Relaxed structures: P6/mmm TaB2(10-11) on P63/mmc NiAs(10-11)

8 cells of TaB2(10-11) on 5 of NiAs(10-11), with [01-1-1] along [2-1-1-3]; the film is strained by +3.0% and −2.1% in the plane and +0.1% along its normal. The learned potential PET-MAD placed the film on the substrate, for up to three pairs of terminations. DFT then relaxed up to 6 Å on each side of the interface, with the rest of the substrate held and the rest of the film rigid, and the same atoms of each slab alone.

The interface (50 As, 96 B, 50 Ni and 48 Ta atoms), relaxed in r2SCAN+rVV10:
244
Lattice="1.7967 5.8887 0 -16.1706 5.8887 0 0 0 38.4" pbc="T T F"
As -0.002 0.065 7.075
As -12.579 5.954 7.075
As -8.985 5.954 7.075
As -5.392 5.954 7.075
As -1.799 5.954 7.075
Ni -1.798 1.597 7.527
As -7.188 3.06 7.466
As -3.595 3.06 7.466
As -0.001 3.06 7.466
Ni -14.376 7.486 7.527
Ni -10.782 7.485 7.527
Ni -7.189 7.485 7.527
Ni -3.595 7.486 7.527
As -12.578 8.949 7.466
As -8.985 8.949 7.466
Ni -10.784 5.225 8.578
Ni -7.19 5.225 8.578
Ni -3.597 5.225 8.578
Ni -0.003 5.225 8.578
Ni -12.581 11.114 8.578
As -1.796 1.436 9.785
As -14.373 7.325 9.785
As -10.779 7.325 9.785
As -7.186 7.325 9.785
As -3.592 7.325 9.785
Ni -7.186 3.064 9.916
Ni -3.593 3.064 9.916
Ni 0.001 3.064 9.916
Ni -12.576 8.953 9.916
Ni -8.983 8.953 9.916
As -12.578 4.718 10.079
As -8.984 4.718 10.079
As -5.391 4.718 10.079
As -1.797 4.718 10.079
As -14.374 10.607 10.079
Ni -0.002 0.958 11.294
Ni -12.579 6.847 11.294
Ni -8.985 6.847 11.294
Ni -5.392 6.847 11.294
Ni -1.799 6.847 11.294
As -7.187 3.112 12.338
As -3.594 3.112 12.338
As 0 3.112 12.338
As -12.577 9.001 12.338
As -8.984 9.001 12.338
Ni -12.577 4.721 12.558
Ni -8.984 4.721 12.558
Ni -5.39 4.721 12.558
Ni -1.797 4.721 12.558
Ni -14.374 10.61 12.558
As -14.374 6.331 12.778
As -10.78 6.331 12.778
As -7.187 6.331 12.778
As -3.594 6.331 12.778
As 0 6.331 12.778
Ni -14.402 8.483 13.789
Ni -5.462 2.557 13.903
Ni -1.841 2.595 13.87
Ni -7.101 8.448 13.876
Ni -10.75 8.52 13.857
As -12.489 4.848 14.927
As -14.342 10.57 15.022
As -8.953 4.596 15.098
As -5.456 4.695 15.06
As -1.802 4.704 15.054
Ni -10.611 6.327 15.078
Ni 0.089 6.305 15.148
Ni -3.587 6.221 15.221
Ni -7.324 6.307 15.247
Ni -14.432 6.435 15.167
As -0.02 2.169 15.339
As -12.574 8.04 15.285
As -3.642 2.015 15.367
As -8.952 8.087 15.379
As -5.395 7.782 15.585
Ni -12.4 10.159 16.324
Ni -7.158 4.073 16.69
Ni -3.756 4.096 16.678
Ni -10.82 4.238 16.665
Ni -0.066 4.176 16.654
As -10.762 6.658 17.327
As -1.52 0.578 17.468
As -14.334 6.552 17.51
As -7.42 6.304 17.643
Ni -3.521 1.776 17.715
Ni -12.634 8.126 17.65
As -3.54 6.068 17.908
As -1.814 3.45 18.043
Ni -5.445 7.633 18.094
As -10.822 9.512 18.075
As -5.321 3.063 18.219
As -14.703 9.287 18.253
As -8.958 3.396 18.407
Ni -9.108 7.86 18.503
Ni -5.721 5.201 18.667
Ni -12.356 5.873 18.685
Ni -12.856 10.577 18.75
Ni 0.098 1.075 19.057
Ni -9.749 5.478 19.092
Ni -1.12 5.558 19.051
B -1.676 0.987 20.343
B -5.248 3.936 20.284
B -8.815 6.881 20.339
B -15.101 8.331 20.338
B -6.097 8.306 20.257
B -11.53 5.349 20.41
B -2.615 5.448 20.415
B -12.404 9.751 20.469
Ta -4 1.869 20.749
Ta -1.342 3.318 20.728
Ta -11.177 7.715 20.724
Ta -7.579 4.805 20.775
Ta 1.422 4.753 20.754
Ta -13.885 6.222 20.802
Ta -4.886 6.301 20.77
Ta -8.473 9.197 20.81
B -3.622 4.183 20.948
B -0.04 1.244 21.037
B -6.316 2.728 20.974
B -0.929 5.657 21.036
B -7.189 7.129 20.964
B -13.479 8.533 21.003
B -9.896 5.659 21.092
B -10.775 10.019 21.056
B -3.017 3.197 22.405
B -0.33 4.641 22.417
B -9.289 4.66 22.448
B -15.603 6.123 22.432
B -6.599 6.153 22.411
B -12.9 7.593 22.444
B -3.911 7.644 22.424
B -10.197 9.058 22.455
Ta -1.738 1.087 22.782
Ta -5.314 4.064 22.785
Ta -11.6 5.509 22.806
Ta -2.637 5.542 22.802
Ta -8.918 6.986 22.804
Ta -15.231 8.452 22.795
Ta -6.219 8.485 22.796
Ta -12.524 9.923 22.836
B -4.066 1.984 23.116
B -1.382 3.438 23.119
B -7.641 4.919 23.116
B 1.318 4.894 23.111
B -13.948 6.366 23.132
B -4.957 6.404 23.125
B -11.254 7.842 23.118
B -8.548 9.32 23.147
B -0.777 2.457 24.511
B -7.054 3.929 24.51
B -13.352 5.399 24.522
B -4.368 5.405 24.512
B -10.656 6.871 24.517
B -1.671 6.877 24.511
B -7.956 8.348 24.519
B -14.254 9.812 24.515
Ta -3.089 3.322 24.86
Ta -9.371 4.787 24.878
Ta -0.401 4.793 24.868
Ta -15.679 6.259 24.869
Ta -6.69 6.27 24.867
Ta -12.983 7.731 24.882
Ta -3.979 7.734 24.868
Ta -10.283 9.206 24.879
B -1.827 1.234 25.208
B -5.421 4.178 25.208
B -11.709 5.65 25.208
B -2.725 5.65 25.208
B -9.014 7.122 25.208
B -15.303 8.594 25.208
B -6.319 8.594 25.208
B -12.607 10.066 25.208
B -4.829 3.21 26.592
B -11.117 4.682 26.592
B -2.133 4.682 26.592
B -8.422 6.154 26.592
B 0.562 6.154 26.592
B -14.711 7.626 26.592
B -5.727 7.626 26.592
B -12.015 9.098 26.592
Ta -0.863 2.607 26.938
Ta -7.151 4.08 26.938
Ta -13.44 5.552 26.938
Ta -4.456 5.552 26.938
Ta -10.745 7.024 26.938
Ta -1.761 7.024 26.938
Ta -8.05 8.496 26.938
Ta -14.338 9.968 26.938
B -3.186 3.469 27.285
B -9.475 4.941 27.285
B -0.491 4.941 27.285
B -15.763 6.413 27.285
B -6.78 6.413 27.285
B -13.068 7.886 27.285
B -4.085 7.886 27.285
B -10.373 9.358 27.285
B -2.569 2.482 28.667
B -8.858 3.955 28.667
B 0.126 3.955 28.667
B -6.163 5.427 28.667
B -12.451 6.899 28.667
B -3.468 6.899 28.667
B -9.756 8.371 28.667
B -13.35 11.316 28.667
Ta -4.894 3.347 28.996
Ta -11.182 4.819 28.996
Ta -2.198 4.819 28.996
Ta -8.487 6.292 28.996
Ta 0.497 6.292 28.996
Ta -14.776 7.764 28.996
Ta -5.792 7.764 28.996
Ta -12.08 9.236 28.996
B -0.912 2.713 29.353
B -7.2 4.186 29.353
B -13.489 5.658 29.353
B -4.505 5.658 29.353
B -10.794 7.13 29.353
B -1.81 7.13 29.353
B -8.099 8.602 29.353
B -14.387 10.074 29.353
B -0.324 1.761 31.032
Ta -2.634 2.619 30.985
B -6.613 3.233 31.032
Ta -8.923 4.091 30.985
Ta 0.061 4.091 30.985
B -12.901 4.706 31.032
B -3.918 4.706 31.032
Ta -15.211 5.564 30.985
Ta -6.228 5.564 30.985
B -10.206 6.178 31.032
B -1.223 6.178 31.032
Ta -12.516 7.036 30.985
Ta -3.533 7.036 30.985
B -7.511 7.65 31.032
Ta -9.821 8.508 30.985
B -13.8 9.122 31.032
B -4.937 3.412 31.389
B -11.226 4.884 31.389
B -2.242 4.884 31.389
B -8.53 6.356 31.389
B 0.453 6.356 31.389
B -14.819 7.828 31.389
B -5.835 7.828 31.389
B -12.124 9.3 31.389

The strained slab of P6/mmm TaB2(10-11) alone (96 B and 48 Ta atoms), relaxed in r2SCAN+rVV10:
144
Lattice="1.7967 5.8887 0 -16.1706 5.8887 0 0 0 24" pbc="T T F"
B -1.696 1.061 6.489
B -5.29 4.006 6.489
B -11.578 5.478 6.489
B -2.595 5.478 6.489
B -8.883 6.95 6.489
B -15.172 8.422 6.489
B -6.188 8.422 6.489
B -12.477 9.894 6.489
B -0.032 1.251 6.776
B -6.32 2.723 6.775
B -3.625 4.195 6.778
B -9.914 5.667 6.775
B -0.93 5.667 6.774
B -7.219 7.139 6.776
B -13.507 8.612 6.776
B -10.812 10.084 6.775
Ta -4.019 1.875 6.912
Ta -1.324 3.348 6.912
Ta -7.613 4.82 6.912
Ta 1.371 4.82 6.912
Ta -13.901 6.292 6.912
Ta -4.918 6.292 6.912
Ta -11.206 7.764 6.912
Ta -8.511 9.236 6.912
B -3.034 3.23 8.55
B -9.322 4.702 8.55
B -0.339 4.702 8.55
B -15.611 6.174 8.55
B -6.627 6.174 8.55
B -12.916 7.647 8.55
B -3.932 7.647 8.55
B -10.221 9.119 8.55
Ta -1.749 1.129 8.905
Ta -5.342 4.073 8.905
Ta -11.631 5.545 8.905
Ta -2.647 5.545 8.905
Ta -8.936 7.017 8.905
Ta -15.225 8.489 8.905
Ta -6.241 8.489 8.905
Ta -12.529 9.961 8.905
B -4.072 1.984 9.218
B -1.377 3.457 9.218
B -7.665 4.929 9.218
B 1.319 4.929 9.218
B -13.954 6.401 9.218
B -4.97 6.401 9.218
B -11.259 7.873 9.218
B -8.564 9.345 9.218
B -0.771 2.461 10.612
B -7.06 3.933 10.612
B -13.349 5.405 10.612
B -4.365 5.405 10.612
B -10.654 6.877 10.612
B -1.67 6.877 10.612
B -7.958 8.349 10.612
B -14.247 9.821 10.612
Ta -3.083 3.317 10.97
Ta -9.371 4.789 10.97
Ta -0.388 4.789 10.97
Ta -15.66 6.261 10.97
Ta -6.676 6.261 10.97
Ta -12.965 7.733 10.97
Ta -3.981 7.733 10.97
Ta -10.27 9.206 10.97
B -1.825 1.238 11.309
B -5.418 4.182 11.309
B -11.707 5.654 11.309
B -2.723 5.654 11.309
B -9.011 7.126 11.309
B -15.3 8.599 11.309
B -6.316 8.599 11.309
B -12.605 10.071 11.309
B -4.826 3.214 12.692
B -11.114 4.686 12.692
B -2.131 4.686 12.692
B -8.419 6.158 12.692
B 0.564 6.158 12.692
B -14.708 7.63 12.692
B -5.724 7.63 12.692
B -12.013 9.103 12.692
Ta -0.86 2.612 13.039
Ta -7.149 4.084 13.039
Ta -13.437 5.556 13.039
Ta -4.454 5.556 13.039
Ta -10.742 7.028 13.039
Ta -1.759 7.028 13.039
Ta -8.047 8.5 13.039
Ta -14.336 9.972 13.039
B -3.184 3.473 13.385
B -9.472 4.946 13.385
B -0.489 4.946 13.385
B -15.761 6.418 13.385
B -6.777 6.418 13.385
B -13.066 7.89 13.385
B -4.082 7.89 13.385
B -10.371 9.362 13.385
B -2.567 2.487 14.767
B -8.855 3.959 14.767
B 0.128 3.959 14.767
B -6.16 5.431 14.767
B -12.449 6.903 14.767
B -3.465 6.903 14.767
B -9.754 8.376 14.767
B -13.347 11.32 14.767
Ta -4.891 3.352 15.097
Ta -11.18 4.824 15.097
Ta -2.196 4.824 15.097
Ta -8.485 6.296 15.097
Ta 0.499 6.296 15.097
Ta -14.773 7.768 15.097
Ta -5.789 7.768 15.097
Ta -12.078 9.24 15.097
B -0.909 2.718 15.453
B -7.198 4.19 15.453
B -13.486 5.662 15.453
B -4.503 5.662 15.453
B -10.791 7.134 15.453
B -1.808 7.134 15.453
B -8.096 8.606 15.453
B -14.385 10.079 15.453
B -0.322 1.766 17.132
Ta -2.632 2.623 17.086
B -6.61 3.238 17.132
Ta -8.92 4.096 17.086
Ta 0.063 4.096 17.086
B -12.899 4.71 17.132
B -3.915 4.71 17.132
Ta -15.209 5.568 17.086
Ta -6.225 5.568 17.086
B -10.204 6.182 17.132
B -1.22 6.182 17.132
Ta -12.514 7.04 17.086
Ta -3.53 7.04 17.086
B -7.509 7.654 17.132
Ta -9.819 8.512 17.086
B -13.797 9.127 17.132
B -4.935 3.416 17.489
B -11.223 4.888 17.489
B -2.239 4.888 17.489
B -8.528 6.361 17.489
B 0.456 6.36 17.489
B -14.817 7.833 17.489
B -5.833 7.833 17.489
B -12.121 9.305 17.489

The interface (50 As, 96 B, 50 Ni and 48 Ta atoms), relaxed in r2SCAN+rVV10:
244
Lattice="1.7967 5.8887 0 -16.1706 5.8887 0 0 0 38.4" pbc="T T F"
Ni -8.983 3.831 6.969
Ni -5.389 3.831 6.969
Ni -1.796 3.831 6.969
Ni -14.373 9.72 6.969
Ni -10.78 9.72 6.969
As 0.002 0.102 7.395
As -12.575 5.99 7.395
As -8.982 5.99 7.395
As -5.388 5.99 7.395
As -1.795 5.99 7.395
Ni -1.795 1.499 7.915
Ni -14.372 7.388 7.915
Ni -10.778 7.388 7.915
Ni -7.185 7.388 7.915
Ni -3.591 7.388 7.915
As -7.188 3.025 8.005
As -3.594 3.025 8.005
As -0.001 3.025 8.005
As -12.578 8.914 8.005
As -8.984 8.914 8.005
Ni -10.785 5.223 9.073
Ni -7.191 5.223 9.073
Ni -3.598 5.223 9.073
Ni -0.004 5.223 9.073
Ni -12.582 11.112 9.073
As -1.795 1.429 10.249
As -14.372 7.318 10.249
As -10.779 7.318 10.249
As -7.185 7.318 10.249
As -3.592 7.318 10.249
Ni -7.184 3.084 10.406
Ni -3.591 3.084 10.406
Ni 0.003 3.084 10.406
Ni -12.575 8.973 10.406
Ni -8.981 8.973 10.406
As -12.577 4.699 10.604
As -8.984 4.699 10.604
As -5.39 4.699 10.604
As -1.797 4.699 10.604
As -14.374 10.588 10.604
Ni 0 0.955 11.723
Ni -12.577 6.843 11.723
Ni -8.984 6.843 11.723
Ni -5.39 6.843 11.723
Ni -1.797 6.843 11.723
As -7.187 3.112 12.824
As -3.594 3.112 12.824
As 0 3.112 12.824
As -12.577 9.001 12.824
As -8.984 9.001 12.824
Ni -12.577 4.721 13.044
Ni -8.984 4.721 13.044
Ni -5.39 4.721 13.044
Ni -1.797 4.721 13.044
Ni -14.374 10.61 13.044
As -14.374 6.331 13.264
As -10.78 6.331 13.264
As -7.187 6.331 13.264
As -3.594 6.331 13.264
As 0 6.331 13.264
Ni -14.375 8.518 14.318
Ni -10.777 8.46 14.279
Ni -5.391 2.575 14.432
Ni -1.855 2.607 14.359
Ni -7.133 8.476 14.385
As -12.561 4.734 15.428
As -14.362 10.702 15.449
As -5.419 4.689 15.531
As -1.799 4.738 15.529
As -8.994 4.752 15.452
Ni -0.007 6.338 15.601
Ni -14.298 6.397 15.609
Ni -7.208 6.297 15.662
Ni -3.641 6.297 15.718
Ni -10.792 6.401 15.724
As -0.017 2.128 15.773
As -12.579 8.02 15.848
As -8.989 7.962 15.83
As -3.595 1.979 15.989
As -5.411 7.862 16.049
Ni -12.589 10.139 16.943
Ni -10.811 4.186 16.967
Ni -7.276 4.129 17.05
Ni -3.576 4.198 17.106
Ni 0.076 4.366 17.088
As -14.24 6.527 17.945
Ni 0.059 2.032 18.077
As -10.831 6.225 18.141
Ni -9.115 7.785 18.165
As -7.334 6.298 18.305
As -3.601 6.31 18.295
As -14.257 9.362 18.345
Ni -3.535 1.915 18.41
As -9.151 3.45 18.422
As -1.64 3.57 18.447
As 0.23 6.325 18.498
As -10.947 9.485 18.464
As -5.281 3.58 18.623
Ni -5.455 7.858 18.566
Ni -12.496 7.357 19.256
B -4.165 2.665 20.403
B -1.531 4.199 20.435
B -7.722 5.683 20.428
B -10.493 4.282 20.546
B 1.14 5.682 20.477
B -5.067 7.143 20.451
B -14.117 7.174 20.539
B -11.41 8.671 20.502
Ta -10.14 6.571 20.838
Ta -7.442 8.072 20.789
Ta -0.259 2.127 20.907
Ta -6.539 3.615 20.925
Ta -12.82 5.078 20.877
Ta -3.87 5.109 20.909
Ta -1.181 6.56 20.89
Ta -13.784 9.506 20.908
B -15.167 5.923 20.983
B -2.593 3.008 21.117
B -8.833 4.525 21.064
B 0.099 4.457 21.092
B -6.144 5.955 21.126
B -9.737 8.905 21.073
B -12.485 7.445 21.223
B -3.469 7.416 21.153
B -1.989 2.017 22.539
B -8.277 3.513 22.535
B 0.704 3.497 22.549
B -11.841 6.433 22.547
B -9.162 7.917 22.523
B -12.769 10.86 22.536
B -5.565 4.979 22.556
B -2.882 6.438 22.556
Ta -4.295 2.884 22.914
Ta -1.604 4.343 22.917
Ta -10.57 4.365 22.93
Ta -7.87 5.832 22.914
Ta 1.079 5.828 22.913
Ta -14.184 7.301 22.936
Ta -5.192 7.315 22.923
Ta -11.491 8.77 22.924
B -12.914 5.214 23.234
B -10.205 6.694 23.232
B -7.521 8.174 23.215
B -0.34 2.274 23.252
B -6.624 3.755 23.26
B -3.93 5.223 23.258
B -1.236 6.69 23.252
B -13.82 9.649 23.265
B 0.257 1.289 24.636
B -6.029 2.773 24.633
B -3.333 4.238 24.634
B -9.616 5.715 24.629
B -0.639 5.709 24.63
B -6.931 7.191 24.63
B -13.211 8.653 24.635
B -10.515 10.127 24.63
Ta -2.06 2.155 24.985
Ta -8.354 3.639 24.99
Ta 0.63 3.627 24.992
Ta -5.659 5.107 24.993
Ta -11.929 6.564 24.994
Ta -2.963 6.575 24.991
Ta -9.25 8.048 24.983
Ta -12.839 10.991 24.989
B -4.387 3.017 25.326
B -10.675 4.489 25.326
B -1.692 4.489 25.326
B -7.98 5.961 25.326
B 1.003 5.962 25.326
B -14.269 7.434 25.326
B -5.285 7.434 25.326
B -11.574 8.906 25.326
B -3.795 2.049 26.71
B -1.1 3.521 26.71
B -7.388 4.993 26.71
B -13.677 6.466 26.71
B -4.693 6.466 26.71
B -10.982 7.938 26.71
B -8.287 9.41 26.71
B -14.575 10.882 26.71
Ta 0.171 1.447 27.056
Ta -6.118 2.919 27.056
Ta -3.423 4.391 27.056
Ta -9.711 5.863 27.056
Ta -0.727 5.863 27.056
Ta -7.016 7.335 27.056
Ta -13.305 8.807 27.056
Ta -10.609 10.28 27.056
B -2.153 2.308 27.403
B -8.441 3.781 27.403
B 0.543 3.781 27.403
B -5.746 5.253 27.403
B -12.035 6.725 27.403
B -3.051 6.725 27.403
B -9.339 8.197 27.403
B -12.933 11.142 27.403
B -1.536 1.322 28.785
B -5.129 4.266 28.785
B -11.418 5.739 28.785
B -2.434 5.738 28.785
B -8.722 7.211 28.785
B -15.011 8.683 28.785
B -6.027 8.683 28.785
B -12.316 10.155 28.785
Ta -3.86 2.187 29.114
Ta -1.165 3.659 29.114
Ta -7.453 5.131 29.114
Ta 1.53 5.131 29.114
Ta -13.742 6.603 29.114
Ta -4.758 6.603 29.114
Ta -11.047 8.075 29.114
Ta -8.352 9.548 29.114
B 0.122 1.553 29.471
B -6.167 3.025 29.471
B -3.472 4.497 29.471
B -9.76 5.969 29.471
B -0.777 5.969 29.471
B -7.065 7.441 29.471
B -13.354 8.914 29.471
B -10.659 10.386 29.471
Ta -1.601 1.459 31.104
B -5.579 2.073 31.15
Ta -7.889 2.931 31.104
B -2.884 3.545 31.15
Ta -5.194 4.403 31.104
B -9.173 5.017 31.15
B -0.189 5.017 31.15
Ta -11.483 5.875 31.104
Ta -2.499 5.875 31.104
B -15.461 6.489 31.15
B -6.478 6.489 31.15
Ta -8.787 7.347 31.104
B -12.766 7.962 31.15
Ta -15.076 8.819 31.104
B -10.071 9.434 31.15
Ta -12.381 10.292 31.104
B -3.903 2.251 31.507
B -10.192 3.723 31.507
B -1.208 3.723 31.507
B -7.497 5.196 31.507
B 1.487 5.196 31.507
B -13.785 6.668 31.507
B -4.802 6.668 31.507
B -11.09 8.14 31.507
